Relaxed point defects in InGa4As5 (P21)

Each is one defect in a periodic cell, named by the atoms that it adds and removes. Nearby atoms may have rearranged, and its site needn't be the most stable one. Unless it was free, the lattice is the bulk crystal's, which may come from another functional.

One As vacancy (As29Ga24In6, charge +3), relaxed in r2SCAN+rVV10:
59
Lattice="6.9922 -6.6595 0.0005 -3.5 0 10.0986 -6.9922 -13.319 -0.0005" pbc="T T T"
As -2.385 -17.574 0.046
Ga -2.307 -6.63 0.018
As 4.611 -10.858 0.098
As -2.339 -10.896 0.165
As -1.298 -14.205 2.037
In -5.849 -13.832 2.021
In 1.188 -13.382 2.034
As 1.147 -10.747 1.987
As -1.281 -7.499 2.04
As 5.598 -7.522 2.039
In 1.176 -6.629 2.026
As 1.127 -3.991 1.986
Ga -1.739 -16.558 2.082
Ga -1.148 -9.92 2.073
Ga -1.249 -3.34 2.067
Ga -4.705 -16.66 4.049
As -2.284 -10.87 4.032
Ga 2.336 -10.008 4.004
As -2.406 -17.558 4.131
Ga -2.306 -13.323 4.085
Ga 4.619 -6.708 4.113
Ga -2.286 -6.645 4.085
As -2.363 -4.193 4.06
As -4.57 -14.187 4.224
As 2.358 -7.556 4.158
As -4.578 -7.501 4.205
Ga -4.4 -9.866 4.446
As -5.945 -10.898 5.926
As 1.125 -10.862 5.932
As 1.083 -4.227 5.949
Ga -1.187 -16.582 6.015
As -8.129 -14.21 6.029
As -1.128 -14.148 6.043
Ga -1.124 -9.97 6.037
As -1.126 -7.517 6.043
Ga -1.182 -3.353 6.021
Ga -5.862 -13.339 6.103
Ga 1.157 -13.292 6.124
Ga 1.161 -6.676 6.087
As -2.246 -17.551 8.016
In -4.68 -16.587 8.039
Ga -9.299 -13.347 7.984
Ga -2.294 -13.275 8.003
As -2.197 -10.844 8.045
Ga -2.283 -6.676 8.026
As -2.215 -4.227 8.039
As -4.617 -13.993 8.093
In -4.651 -9.972 8.073
In 2.335 -9.982 8.069
As -4.625 -7.358 8.108
As 2.362 -7.367 8.092
Ga -7.871 -9.856 9.659
As -8.083 -14.198 9.91
As -1.099 -14.158 9.944
As -1.145 -7.553 9.983
Ga -1.176 -3.35 10.042
Ga -5.827 -13.335 10.095
Ga -1.156 -9.998 10.085
Ga 1.115 -6.705 10.071

One As vacancy (As29Ga24In6, charge -3), relaxed in r2SCAN+rVV10:
59
Lattice="6.9922 -6.6595 0.0005 -3.5 0 10.0986 -6.9922 -13.319 -0.0005" pbc="T T T"
Ga 4.638 -6.664 0.023
Ga -2.362 -6.64 0.027
Ga 2.329 -3.312 0.004
As -2.38 -17.536 0.12
As 4.629 -10.849 0.112
Ga -2.513 -12.656 0.257
Ga -1.277 -10.347 1.512
As -5.662 -10.685 1.829
Ga -1.073 -16.633 2.009
As -1.328 -14.19 1.999
In 1.173 -13.377 1.988
In -5.813 -13.299 2.023
As 1.175 -10.729 1.986
As -1.346 -7.701 1.991
In 1.064 -6.714 2.033
As 1.124 -4.068 2.008
As 5.698 -7.528 2.056
Ga -1.218 -3.323 2.089
As -2.294 -10.863 3.904
As -2.312 -17.508 3.987
Ga -4.626 -16.639 4.008
Ga -4.619 -10.058 3.99
Ga 2.328 -10.033 4.016
Ga -2.325 -6.719 4.024
Ga -2.293 -13.336 4.081
Ga 4.65 -6.655 4.091
As -2.351 -4.218 4.074
As -4.605 -14.183 4.202
As -4.614 -7.571 4.171
As 2.375 -7.55 4.168
As 1.064 -10.898 5.943
Ga -1.153 -16.696 5.997
As -5.821 -10.799 6.019
Ga -1.257 -10.036 6
As -1.139 -7.539 6.026
As 1.158 -4.185 5.964
Ga -1.125 -3.329 6.016
As -8.122 -14.17 6.052
As -1.177 -14.197 6.084
Ga 1.141 -13.366 6.104
Ga -5.814 -13.253 6.146
Ga 1.157 -6.66 6.1
As -2.269 -17.525 8.012
Ga -2.295 -6.68 8.017
In -4.683 -16.477 8.138
Ga -9.3 -13.33 8.063
Ga -2.312 -13.3 8.105
As -2.381 -10.816 8.086
In 2.344 -10.025 8.054
As -4.626 -7.362 8.116
As 2.346 -7.397 8.109
As -2.171 -4.216 8.051
As -4.725 -13.821 8.285
In -5.015 -9.988 8.606
Ga -7.594 -10.321 9.774
As -1.074 -14.341 9.961
As -8.062 -14.193 9.992
As -1.13 -7.548 9.992
Ga -1.161 -10.023 10.061

One As vacancy (As29Ga24In6, charge +1), loosely relaxed in r2SCAN+rVV10:
59
Lattice="6.9922 -6.6595 0.0005 -3.5 0 10.0986 -6.9922 -13.319 -0.0005" pbc="T T T"
Ga 4.655 -6.664 0.002
As -2.372 -17.531 0.116
As 4.628 -10.812 0.079
As 1.128 -10.697 1.919
Ga -1.21 -9.942 1.948
Ga -1.137 -16.666 2.037
In -5.833 -13.286 2.044
In 1.217 -13.317 2.02
As -5.715 -10.666 1.997
As -1.316 -7.508 2.012
As 5.699 -7.518 2.029
In 1.17 -6.676 2.011
As 1.123 -4.043 1.996
As -1.249 -14.186 2.064
Ga -1.224 -3.309 2.063
As -2.359 -10.85 3.95
As -2.315 -17.514 4.038
Ga -4.628 -16.649 3.987
Ga 2.268 -10 4.021
As -2.393 -4.195 4.034
Ga -2.353 -13.309 4.077
Ga -4.641 -9.976 4.123
Ga -2.346 -6.669 4.082
Ga 4.652 -6.669 4.065
As -4.608 -14.194 4.155
As -4.614 -7.522 4.191
As 2.376 -7.548 4.162
As 1.136 -4.21 5.91
Ga -1.13 -16.657 6.014
As -8.126 -14.199 6.013
As -1.142 -14.177 6.023
As 1.047 -10.89 5.962
Ga -1.243 -9.988 6.012
As -1.139 -7.522 6.031
Ga -1.164 -3.354 5.993
Ga -5.863 -13.283 6.052
Ga 1.151 -13.343 6.132
As -5.835 -10.835 6.118
Ga 1.157 -6.662 6.082
As -4.595 -14.033 8.035
Ga -9.269 -13.307 7.979
Ga -2.248 -13.29 8.022
In 2.354 -9.957 8.033
Ga -2.322 -6.7 8.026
As -2.198 -4.236 8.027
As -2.138 -17.519 8.077
In -4.644 -16.68 8.072
As -2.398 -10.842 8.074
As -4.65 -7.474 8.126
As 2.378 -7.339 8.088
In -5.014 -10.119 8.679
As -8.174 -14.207 9.969
As -1.055 -14.165 9.967
Ga -7.943 -9.957 10.038
Ga -1.152 -9.986 10.008
As -1.109 -7.536 9.961
Ga -5.825 -13.758 10.064
Ga -5.797 -6.571 10.07
Ga -1.175 -3.366 10.073

One As vacancy (As29Ga24In6, charge -1), relaxed in r2SCAN+rVV10:
59
Lattice="6.9922 -6.6595 0.0005 -3.5 0 10.0986 -6.9922 -13.319 -0.0005" pbc="T T T"
Ga -2.704 -12.871 0.025
Ga -4.283 -10.525 0.032
Ga 4.631 -6.679 0.004
As -2.4 -17.55 0.126
As 4.664 -10.857 0.086
Ga -1.161 -9.97 1.581
As -1.386 -14.055 1.907
In 1.176 -13.404 1.913
As 1.188 -10.743 1.912
Ga -1.216 -16.553 2.015
As 5.639 -7.558 2.044
As -1.3 -7.522 2.011
In 1.155 -6.666 2.026
As 1.16 -4.036 2.035
In -5.907 -13.323 2.052
As -5.82 -10.689 2.053
Ga -1.195 -3.348 2.076
As -2.305 -10.818 3.797
Ga -2.321 -13.283 4.028
Ga 2.34 -10.021 3.981
As -2.296 -17.479 4.064
Ga -4.61 -16.616 4.052
Ga -4.616 -10.015 4.125
As -4.647 -7.547 4.142
Ga -2.362 -6.692 4.065
Ga 4.646 -6.645 4.08
As -2.345 -4.207 4.057
As -4.608 -14.156 4.181
As 2.376 -7.546 4.17
As 1.102 -10.915 5.903
Ga -1.187 -10.029 5.902
As -8.114 -14.162 6.03
As -1.181 -14.189 6.023
As -1.154 -7.545 6.017
As 1.156 -4.174 5.975
Ga -1.134 -3.32 6.018
Ga -1.096 -16.675 6.069
Ga 1.129 -13.372 6.092
Ga -5.808 -13.261 6.134
Ga 1.127 -6.646 6.072
As -5.77 -10.799 6.217
Ga -9.343 -13.335 7.996
As -2.217 -10.9 8.02
In 2.34 -9.998 8.022
Ga -2.323 -6.688 8.005
As -2.198 -4.229 8.03
As -2.195 -17.54 8.097
Ga -2.264 -13.381 8.092
As -4.639 -7.427 8.102
As 2.312 -7.379 8.073
In -4.66 -16.539 8.161
As -4.7 -13.886 8.24
In -4.686 -10.052 8.746
As -1.007 -14.465 9.961
As -8.238 -14.249 9.974
Ga -1.095 -10.005 10.016
As -1.137 -7.543 9.961
Ga -5.853 -6.634 10.082
Ga -1.187 -3.366 10.084

One As vacancy (As29Ga24In6, charge +2, atomic moments summing to 0.4 μB), relaxed in r2SCAN+rVV10:
59
Lattice="6.9922 -6.6595 0.0005 -3.5 0 10.0986 -6.9922 -13.319 -0.0005" pbc="T T T"
Ga 4.618 -6.705 0.007
Ga -2.309 -6.635 0.024
Ga 2.292 -3.29 0.009
As -2.42 -17.567 0.06
As 4.629 -10.851 0.113
As -2.324 -10.937 0.151
As -1.276 -14.25 2.034
In 1.175 -13.366 2.033
In -5.886 -13.034 2.03
As 1.155 -10.741 1.982
As -1.285 -7.534 2.035
As 5.693 -7.479 2.043
In 1.171 -6.663 2.026
As 1.111 -4.047 1.984
Ga -1.535 -16.659 2.086
Ga -1.158 -9.959 2.068
Ga -1.207 -3.296 2.075
Ga -4.726 -16.603 3.976
As -2.282 -10.909 4.032
Ga 2.341 -10.017 4.005
As -2.431 -17.552 4.125
As -4.635 -14.136 4.11
Ga -2.334 -13.381 4.083
Ga -2.291 -6.658 4.074
Ga 4.62 -6.709 4.088
As -2.356 -4.194 4.05
As 2.363 -7.571 4.159
As -4.58 -7.54 4.186
Ga -4.447 -9.935 4.359
As -5.939 -10.921 5.942
As 1.122 -10.883 5.927
As 1.1 -4.213 5.909
Ga -1.192 -16.626 6.022
As -8.136 -14.211 6.03
As -1.138 -14.185 6.049
Ga -1.136 -9.983 6.037
As -1.128 -7.519 6.044
Ga -1.177 -3.353 6.021
Ga -5.844 -13.376 6.077
Ga 1.15 -13.324 6.105
Ga 1.169 -6.668 6.08
As -2.247 -17.573 8.032
In -4.692 -16.634 8.044
Ga -9.271 -13.375 8.02
Ga -2.303 -13.319 8.017
As -2.197 -10.877 8.048
Ga -2.28 -6.664 8.033
As -4.63 -14.033 8.087
In -4.646 -9.979 8.069
In 2.337 -9.981 8.063
As -4.626 -7.362 8.105
As 2.359 -7.362 8.097
As -2.191 -4.205 8.062
Ga -7.904 -9.913 9.733
As -1.095 -14.19 9.961
As -8.154 -14.146 10.033
As -1.141 -7.565 9.98
Ga -5.857 -13.394 10.09
Ga -1.143 -10.007 10.074

One As vacancy (As29Ga24In6, charge -2, atomic moments summing to 0.6 μB), relaxed in r2SCAN+rVV10:
59
Lattice="6.9922 -6.6595 0.0005 -3.5 0 10.0986 -6.9922 -13.319 -0.0005" pbc="T T T"
Ga 4.632 -6.67 0.001
As -2.388 -17.543 0.131
As 4.634 -10.834 0.086
Ga -4.062 -10.43 0.246
Ga -1.449 -9.945 1.523
As -1.376 -14.069 1.894
In 1.163 -13.355 1.919
As 1.024 -10.697 1.894
Ga -1.221 -16.556 2.05
In -5.871 -13.31 2.016
As -1.312 -7.496 2.008
As 5.663 -7.549 2.035
In 1.147 -6.667 2.017
As 1.156 -4.037 2.02
As -5.845 -10.683 2.07
Ga -1.201 -3.344 2.069
As -2.337 -10.82 3.842
Ga 2.285 -10.024 3.935
Ga -2.317 -13.291 4.016
As -2.374 -4.196 4.046
As -2.319 -17.485 4.096
Ga -4.635 -16.629 4.055
Ga -4.65 -10.033 4.131
As -4.646 -7.549 4.134
Ga -2.366 -6.679 4.058
Ga 4.655 -6.649 4.078
As -4.605 -14.17 4.154
As 2.38 -7.549 4.156
As 1.1 -10.911 5.899
Ga -1.194 -10.035 5.91
As -8.109 -14.162 6.035
As -1.163 -14.201 6.012
As -1.153 -7.547 6.012
As 1.14 -4.183 5.986
Ga -1.161 -3.32 6.023
Ga -1.104 -16.694 6.107
Ga 1.144 -13.377 6.095
Ga -5.788 -13.293 6.116
Ga 1.13 -6.648 6.062
As -5.783 -10.83 6.189
Ga -9.292 -13.301 8.028
As -2.2 -10.912 8.011
In 2.324 -9.973 8.022
Ga -2.341 -6.698 8
As -2.217 -4.234 8.04
Ga -2.252 -13.385 8.071
As -4.647 -7.473 8.107
As 2.344 -7.351 8.071
As -2.06 -17.519 8.224
In -4.562 -16.612 8.157
As -4.653 -13.981 8.182
In -4.711 -10.172 8.691
As -1.023 -14.408 9.971
As -8.153 -14.237 9.968
Ga -6.082 -12.84 10.036
Ga -1.151 -10.014 10.044
As -1.136 -7.546 9.955
Ga -5.86 -6.613 10.074
Ga -1.175 -3.346 10.075

One As vacancy (As29Ga24In6, charge -4, atomic moments summing to 0.6 μB), relaxed in r2SCAN+rVV10:
59
Lattice="6.9922 -6.6595 0.0005 -3.5 0 10.0986 -6.9922 -13.319 -0.0005" pbc="T T T"
Ga 4.628 -6.655 0.019
Ga -2.37 -6.633 0.021
As -2.37 -17.528 0.122
As 4.619 -10.839 0.109
Ga -2.418 -12.616 0.158
Ga -1.459 -10.325 1.473
As -5.724 -10.672 1.863
As -1.344 -14.187 1.986
In -5.801 -13.287 2.008
In 1.147 -13.341 1.988
As 1.074 -10.694 1.972
As -1.347 -7.679 1.992
In 1.059 -6.698 2.024
As 1.133 -4.054 1.99
Ga -1.11 -16.632 2.061
As 5.702 -7.524 2.05
Ga -1.214 -3.323 2.08
As -2.316 -10.861 3.93
As -2.343 -17.515 4.031
Ga -4.651 -16.649 4.018
Ga -4.645 -10.069 3.997
Ga 2.313 -10.043 3.967
Ga -2.33 -6.706 4.015
Ga -2.292 -13.335 4.077
Ga 4.644 -6.663 4.094
As -2.354 -4.21 4.068
As -4.605 -14.193 4.187
As -4.617 -7.57 4.155
As 2.368 -7.558 4.156
As 1.081 -10.895 5.925
Ga -1.146 -16.71 6.031
As -5.822 -10.822 6.011
Ga -1.242 -10.048 5.995
As -1.146 -7.547 6.018
As 1.142 -4.2 5.973
Ga -1.138 -3.33 6.024
As -8.119 -14.172 6.055
As -1.162 -14.206 6.076
Ga 1.153 -13.369 6.101
Ga -5.799 -13.278 6.139
Ga 1.15 -6.67 6.093
In 2.335 -10.007 8.049
Ga -2.325 -6.688 8.008
As -2.163 -17.505 8.108
In -4.602 -16.541 8.119
Ga -9.269 -13.3 8.077
Ga -2.299 -13.306 8.091
As -2.336 -10.829 8.067
As -4.643 -7.408 8.115
As 2.365 -7.377 8.108
As -2.184 -4.219 8.058
As -4.688 -13.906 8.24
In -4.98 -10.095 8.582
As -1.091 -14.304 9.975
As -8.015 -14.166 9.988
Ga -7.482 -10.258 9.971
As -1.138 -7.549 9.982
Ga -1.184 -10.032 10.076
Ga -1.151 -3.282 10.088

One Ga vacancy (As30Ga23In6, charge -3), loosely relaxed in r2SCAN+rVV10:
59
Lattice="6.9922 -6.6595 0.0005 -3.5 0 10.0986 -6.9922 -13.319 -0.0005" pbc="T T T"
Ga -2.344 -13.302 0.019
Ga 2.455 -9.972 0.001
Ga 4.62 -6.643 0.016
As -2.383 -17.511 0.11
As 4.574 -11.146 0.139
As -2.376 -10.867 0.122
As -1.485 -7.474 1.809
In 1.251 -13.342 1.905
As -1.257 -14.183 2.032
In -5.839 -13.302 2.019
As -5.849 -10.677 1.971
As 1.133 -10.694 1.979
As 5.687 -7.535 2.034
In 0.997 -6.726 2.011
As 1.092 -4.055 1.991
Ga -1.296 -3.354 1.972
Ga -1.209 -16.637 2.071
Ga -1.198 -9.886 2.087
Ga -4.686 -16.657 3.994
As -2.361 -10.857 4.05
Ga -4.658 -9.975 4.015
Ga 2.337 -10.035 4.013
Ga -2.266 -6.746 3.996
As -2.347 -4.225 4.043
As -2.374 -17.51 4.057
Ga -2.299 -13.325 4.084
As 2.36 -7.554 4.137
As -4.6 -7.523 4.144
Ga 4.629 -6.671 4.069
As -4.596 -14.192 4.159
As 1.101 -4.223 5.936
Ga -1.164 -16.635 6.023
As -8.133 -14.183 6.034
As -5.873 -10.855 5.953
As 1.125 -10.893 5.952
Ga -1.162 -10.035 6.039
As -1.132 -7.551 6.033
Ga -1.194 -3.352 6.02
As -1.121 -14.166 6.058
Ga -5.827 -13.308 6.092
Ga 1.153 -6.697 6.089
Ga 1.239 -13.377 6.155
Ga -9.287 -13.319 8.037
Ga -2.393 -6.727 7.985
As -2.235 -4.228 8.046
As -2.188 -17.515 8.07
In -4.653 -16.633 8.063
As -4.611 -14.012 8.106
Ga -2.224 -13.351 8.145
As -2.204 -10.865 8.09
In -4.633 -9.864 8.092
As 2.359 -7.381 8.116
In 2.251 -10.037 8.194
As -4.741 -7.265 8.306
As -8.111 -14.219 9.982
As -0.784 -14.084 9.967
As -1.143 -7.511 9.971
Ga -8.123 -9.849 10.072
Ga -1.187 -3.366 10.079

One Ga vacancy (As30Ga23In6, charge -2, atomic moments summing to 0.6 μB), loosely relaxed in r2SCAN+rVV10:
59
Lattice="6.9922 -6.6595 0.0005 -3.5 0 10.0986 -6.9922 -13.319 -0.0005" pbc="T T T"
Ga -2.346 -13.325 0.019
Ga 4.626 -6.635 0.011
As -2.376 -17.51 0.115
As -2.394 -10.89 0.1
As -2.411 -4.511 0.139
As -1.478 -7.495 1.843
In 1.223 -13.332 1.908
As -1.267 -14.192 2.044
In -5.834 -13.312 2.025
As -5.85 -10.689 1.985
As 1.126 -10.676 1.97
As 5.688 -7.532 2.028
In 1.025 -6.694 1.958
As 1.094 -4.042 1.984
Ga -1.292 -3.341 1.957
Ga -1.207 -16.645 2.083
Ga -1.227 -9.93 2.051
Ga -4.682 -16.663 3.996
As -2.362 -10.851 4.049
Ga -4.662 -9.975 4.025
Ga 2.33 -10.019 4.013
Ga -2.339 -6.696 3.997
As -2.353 -4.198 4.034
As -2.372 -17.515 4.065
Ga -2.31 -13.32 4.088
As 2.342 -7.545 4.116
Ga 4.628 -6.673 4.068
As -4.596 -14.2 4.165
As -4.635 -7.52 4.161
As 1.101 -4.222 5.936
Ga -1.161 -16.641 6.031
As -8.13 -14.182 6.036
As -5.868 -10.856 5.962
As 1.133 -10.888 5.96
Ga -1.15 -10.033 6.03
As -1.14 -7.552 5.991
Ga -1.188 -3.345 6.019
As -1.119 -14.169 6.073
Ga -5.818 -13.309 6.101
Ga 1.147 -6.69 6.081
Ga 1.222 -13.363 6.173
Ga -9.285 -13.318 8.039
Ga -2.392 -6.716 7.958
As -2.229 -4.228 8.043
As -2.188 -17.515 8.077
In -4.652 -16.638 8.065
As -4.584 -14.017 8.121
As -2.194 -10.867 8.083
In -4.629 -9.868 8.095
As 2.358 -7.384 8.107
Ga -2.196 -13.339 8.151
In 2.265 -10.033 8.201
As -4.726 -7.268 8.327
As -1.129 -7.521 9.935
As -8.113 -14.225 9.981
As -0.749 -14.098 10.019
Ga -1.035 -9.976 10.096
Ga -8.137 -9.859 10.092
Ga -1.177 -3.367 10.074

One In vacancy (As30Ga24In5, charge -3), relaxed in r2SCAN+rVV10:
59
Lattice="6.9922 -6.6595 0.0005 -3.5 0 10.0986 -6.9922 -13.319 -0.0005" pbc="T T T"
Ga -2.486 -13.392 0.007
Ga -2.356 -6.654 0.024
As -2.386 -17.53 0.143
As -4.789 -14.109 0.147
As -2.425 -10.903 0.112
As 4.63 -10.853 0.139
Ga -4.735 -10.038 0.098
Ga 4.727 -6.685 0.14
As -1.335 -14.2 2.037
In 1.12 -13.338 2.026
As -5.891 -11.024 1.992
As 1.124 -10.699 1.987
As -1.299 -7.559 2.043
In 1.166 -6.637 2.031
As 1.144 -4.027 1.99
As -0.93 -0.74 2.045
Ga -1.104 -16.66 2.072
Ga -1.249 -10.032 2.067
Ga -1.185 -3.175 2.072
As -4.783 -14.099 3.875
Ga -4.742 -10.049 3.9
As -2.369 -17.517 4.032
Ga -4.634 -16.532 4.011
Ga 2.342 -9.989 4.007
Ga 4.738 -6.695 3.969
As -2.346 -4.181 4.034
Ga -2.48 -13.405 4.08
As -2.409 -10.89 4.053
Ga -2.353 -6.658 4.075
As -4.619 -7.566 4.161
As 2.422 -7.535 4.157
As -5.88 -10.909 5.91
As 1.097 -10.871 5.929
As 1.12 -4.204 5.911
Ga -1.175 -16.702 6.02
As -8.12 -14.17 6.026
As -1.16 -14.21 6.025
Ga -5.766 -13.408 5.981
Ga -1.198 -10.01 5.998
As -1.128 -7.526 6.032
Ga -1.16 -3.319 6.024
Ga 1.132 -13.339 6.081
Ga 1.187 -6.661 6.092
Ga -2.311 -13.359 8.031
Ga -2.269 -6.653 8.038
As -2.186 -17.559 8.077
In -4.656 -16.675 8.09
As -4.661 -14.036 8.104
Ga -9.189 -13.39 8.112
As -2.217 -10.881 8.057
In -4.703 -10.013 8.07
In 2.336 -9.961 8.073
As -4.628 -7.371 8.106
As 2.384 -7.337 8.123
As -2.188 -4.196 8.072
As -1.125 -14.22 9.988
As -1.083 -7.534 9.99
Ga -1.148 -9.988 10.075
Ga -1.127 -3.213 10.089

One In vacancy (As30Ga24In5, charge -2, atomic moments summing to 0.6 μB), loosely relaxed in r2SCAN+rVV10:
59
Lattice="6.9922 -6.6595 0.0005 -3.5 0 10.0986 -6.9922 -13.319 -0.0005" pbc="T T T"
Ga -2.355 -6.656 0.022
Ga 2.37 -3.225 0.014
As -2.382 -17.534 0.139
As -2.402 -10.906 0.105
As 4.63 -10.857 0.142
Ga -4.706 -10.037 0.102
Ga 4.744 -6.681 0.143
As -4.781 -14.114 0.174
As -1.293 -14.205 1.987
In 1.146 -13.308 2.017
As -5.888 -11.046 1.991
As 1.134 -10.687 1.988
As -1.307 -7.566 2.038
In 1.154 -6.674 2.027
As 1.109 -4.075 1.976
Ga -1.104 -16.665 2.077
Ga -1.233 -10.029 2.059
Ga -1.201 -3.183 2.088
As -0.897 -0.742 2.088
As -4.755 -14.148 3.939
Ga -4.731 -10.038 3.897
As -2.373 -17.509 4.04
Ga -4.663 -16.598 3.974
Ga -2.437 -13.366 4.007
As -2.393 -10.87 4.048
Ga 2.34 -9.999 4.014
Ga 4.711 -6.69 3.977
As -2.352 -4.191 4.046
Ga -2.349 -6.665 4.075
As -4.62 -7.564 4.15
As 2.414 -7.549 4.156
As -5.88 -10.87 5.915
As 1.101 -10.876 5.936
As 1.116 -4.198 5.917
Ga -1.178 -16.684 6.024
As -1.197 -14.201 6.011
Ga -5.842 -13.349 5.985
Ga -1.186 -10.007 6.006
As -1.13 -7.524 6.037
Ga -1.165 -3.32 6.029
As -8.155 -14.17 6.062
Ga 1.118 -13.339 6.067
Ga 1.179 -6.656 6.081
Ga -2.324 -13.346 8.031
Ga -2.263 -6.646 8.048
As -2.182 -17.543 8.084
In -4.65 -16.687 8.088
As -4.666 -14.054 8.056
Ga -9.226 -13.361 8.133
As -2.211 -10.877 8.059
In -4.687 -9.997 8.076
In 2.334 -9.97 8.08
As -4.63 -7.362 8.096
As 2.373 -7.343 8.125
As -2.184 -4.188 8.082
As -1.126 -14.225 9.981
As -1.065 -7.541 9.999
Ga -5.982 -13.386 10.065
Ga -1.142 -9.989 10.076

One interstitial As atom (As31Ga24In6, charge +1), loosely relaxed in r2SCAN+rVV10:
61
Lattice="6.9922 -6.6595 0.0005 -3.5 0 10.0986 -6.9922 -13.319 -0.0005" pbc="T T T"
Ga -2.325 -13.388 0.02
Ga 2.339 -10.017 0
Ga 4.592 -6.665 0.026
Ga 2.338 -3.315 0.005
As -2.395 -17.533 0.138
As -2.192 -10.96 0.137
Ga -2.27 -6.631 0.127
As 4.607 -10.86 0.152
As 0.849 -15.1 0.453
In -5.865 -13.254 1.959
As 1.138 -10.727 2.014
As -5.854 -10.502 2.017
As 5.671 -7.494 2.038
As 1.116 -4.02 1.998
Ga -1.195 -9.989 2.148
As -1.29 -7.549 2.123
In 1.159 -6.642 2.056
Ga -1.212 -3.295 2.089
Ga -1.335 -16.652 2.152
As -1.546 -14.203 2.159
In 0.943 -13.306 2.353
Ga -4.721 -16.609 4.021
Ga 2.341 -10.018 4.029
As -2.447 -17.536 4.103
Ga -2.518 -13.266 4.134
As -2.38 -10.825 4.106
Ga -4.638 -9.929 4.084
Ga 4.624 -6.681 4.09
Ga -2.32 -6.637 4.128
As -2.355 -4.186 4.067
As -4.759 -14.136 4.192
As 2.371 -7.569 4.174
As -4.584 -7.51 4.294
As -1.159 -14.185 5.911
As -5.917 -10.859 5.945
As 1.104 -10.87 5.948
As 1.104 -4.215 5.95
Ga -1.194 -16.646 5.994
Ga -1.166 -3.362 6.034
As -1.17 -0.909 6.027
Ga -5.918 -13.295 6.143
Ga -1.148 -9.975 6.055
As -1.121 -7.514 6.064
Ga 1.165 -6.666 6.09
Ga 1.131 -13.306 6.172
As -2.245 -17.658 7.944
Ga -2.277 -13.318 7.887
Ga -9.345 -13.429 7.978
In -4.635 -9.939 8.049
Ga -2.247 -6.638 8.04
In -4.662 -16.668 8.105
As -4.611 -14.053 8.098
As -2.186 -10.881 8.065
In 2.316 -10.007 8.091
As 2.303 -7.391 8.125
As -2.203 -4.188 8.076
As -4.581 -7.32 8.155
As -0.634 -14.528 9.286
Ga -7.934 -10.307 9.828
As -8.124 -14.18 9.948
As -1.159 -7.562 10.008

One interstitial As atom (As31Ga24In6, charge +3), loosely relaxed in r2SCAN+rVV10:
61
Lattice="6.9922 -6.6595 0.0005 -3.5 0 10.0986 -6.9922 -13.319 -0.0005" pbc="T T T"
Ga -2.344 -13.313 0.006
As -2.358 -17.472 0.107
As 4.727 -10.871 0.097
As -2.385 -10.843 0.116
As 0.041 -8.577 0.097
Ga 4.812 -6.562 0.075
As -1.315 -14.163 2.045
In -5.81 -13.29 2.027
In 1.117 -13.264 1.998
As -5.866 -10.675 1.962
As 1.114 -10.611 2.004
As -1.327 -7.556 2.03
As 1.149 -3.974 1.968
Ga -1.204 -16.61 2.078
As 5.707 -7.527 2.083
Ga -1.185 -3.306 2.076
Ga -1.33 -10.081 2.203
In 1.216 -6.55 2.176
As -2.376 -17.491 4.032
Ga -4.654 -16.642 4.003
Ga -4.691 -9.971 3.966
Ga 2.348 -9.971 4.024
As -2.348 -4.145 4.049
Ga -2.367 -13.357 4.084
As -4.591 -7.514 4.136
Ga 4.677 -6.62 4.098
As -4.632 -14.206 4.166
As -2.438 -10.897 4.162
As 2.425 -7.537 4.233
Ga -2.362 -6.566 4.222
As -5.967 -10.892 5.822
As 1.105 -10.884 5.92
As 1.111 -4.178 5.915
Ga -1.228 -16.666 6.015
As -8.144 -14.159 6.049
As -1.17 -14.209 6.04
Ga 1.081 -13.307 5.981
Ga -1.165 -10.008 6.049
As -1.076 -7.545 6.019
Ga -1.142 -3.29 6.013
Ga -5.851 -13.338 6.082
Ga 1.176 -6.599 6.106
In -4.75 -10.087 7.922
In -4.655 -16.613 8.044
Ga -9.279 -13.309 8.042
Ga -2.311 -13.319 8.012
In 2.364 -9.959 8.023
Ga -2.226 -6.586 7.951
As -2.174 -4.16 8.037
As -2.214 -17.522 8.052
As -4.644 -13.994 8.092
As -2.213 -10.853 8.073
As -4.59 -7.379 8.102
As 2.346 -7.35 8.112
As -8.111 -14.18 9.981
As -1.175 -14.194 9.971
As -1.115 -7.537 9.975
Ga -1.014 -10.061 10.062
Ga -8.165 -9.98 10.063
Ga -5.946 -6.625 10.094
Ga -1.13 -3.306 10.063

One interstitial As atom (As31Ga24In6, charge -1), loosely relaxed in r2SCAN+rVV10:
61
Lattice="6.9922 -6.6595 0.0005 -3.5 0 10.0986 -6.9922 -13.319 -0.0005" pbc="T T T"
As -2.444 -17.549 0.042
Ga 4.684 -6.674 0.018
As 4.661 -10.898 0.115
Ga 2.412 -9.998 0.132
Ga -1.121 -9.942 1.829
As -6.011 -10.675 1.851
Ga -1.32 -16.659 1.972
As -1.29 -14.215 2.028
In 1.186 -13.382 2.003
In -5.762 -13.275 2.014
As -1.242 -7.522 2.001
As 5.75 -7.542 2.031
In 1.211 -6.651 2.01
As 1.136 -4.041 1.958
As 1.166 -10.738 2.058
Ga -1.191 -3.339 2.061
As -2.869 -11.223 2.765
Ga -4.72 -10.007 3.849
As -2.397 -17.527 4.006
Ga -4.679 -16.691 3.978
Ga 2.381 -10.009 4.041
As -2.328 -4.234 4.04
As -4.607 -14.263 4.146
Ga -2.328 -13.38 4.125
As -4.544 -7.588 4.134
Ga -2.28 -6.719 4.066
Ga 4.692 -6.671 4.063
As 2.423 -7.555 4.155
As -2.8 -11.213 5.301
As -5.998 -10.89 5.782
As 1.21 -10.931 5.945
As 1.117 -4.221 5.917
Ga -1.238 -16.717 6.011
As -1.077 -14.268 6.041
As -8.108 -14.203 6.028
As -1.067 -7.533 6.042
Ga -1.156 -3.352 6.006
Ga 1.209 -13.393 6.067
Ga -5.808 -13.325 6.053
Ga 1.211 -6.661 6.088
Ga -0.987 -9.984 6.165
In -4.535 -10.012 7.768
As -2.249 -17.555 8.038
Ga -9.255 -13.34 8.021
Ga -2.217 -13.29 7.989
Ga -2.237 -6.678 8.024
As -2.187 -4.221 8.038
In -4.673 -16.613 8.052
As -4.572 -13.997 8.065
In 2.36 -10.003 8.077
As -4.566 -7.393 8.074
As 2.393 -7.387 8.102
As -2.076 -10.845 8.225
As -1.083 -14.228 9.948
As -5.8 -10.817 9.906
As -8.054 -14.183 9.964
Ga -8.114 -10.023 10.021
As -1.07 -7.562 9.986
Ga -5.78 -13.262 10.088
Ga -5.813 -6.689 10.079
Ga -1.175 -3.311 10.051
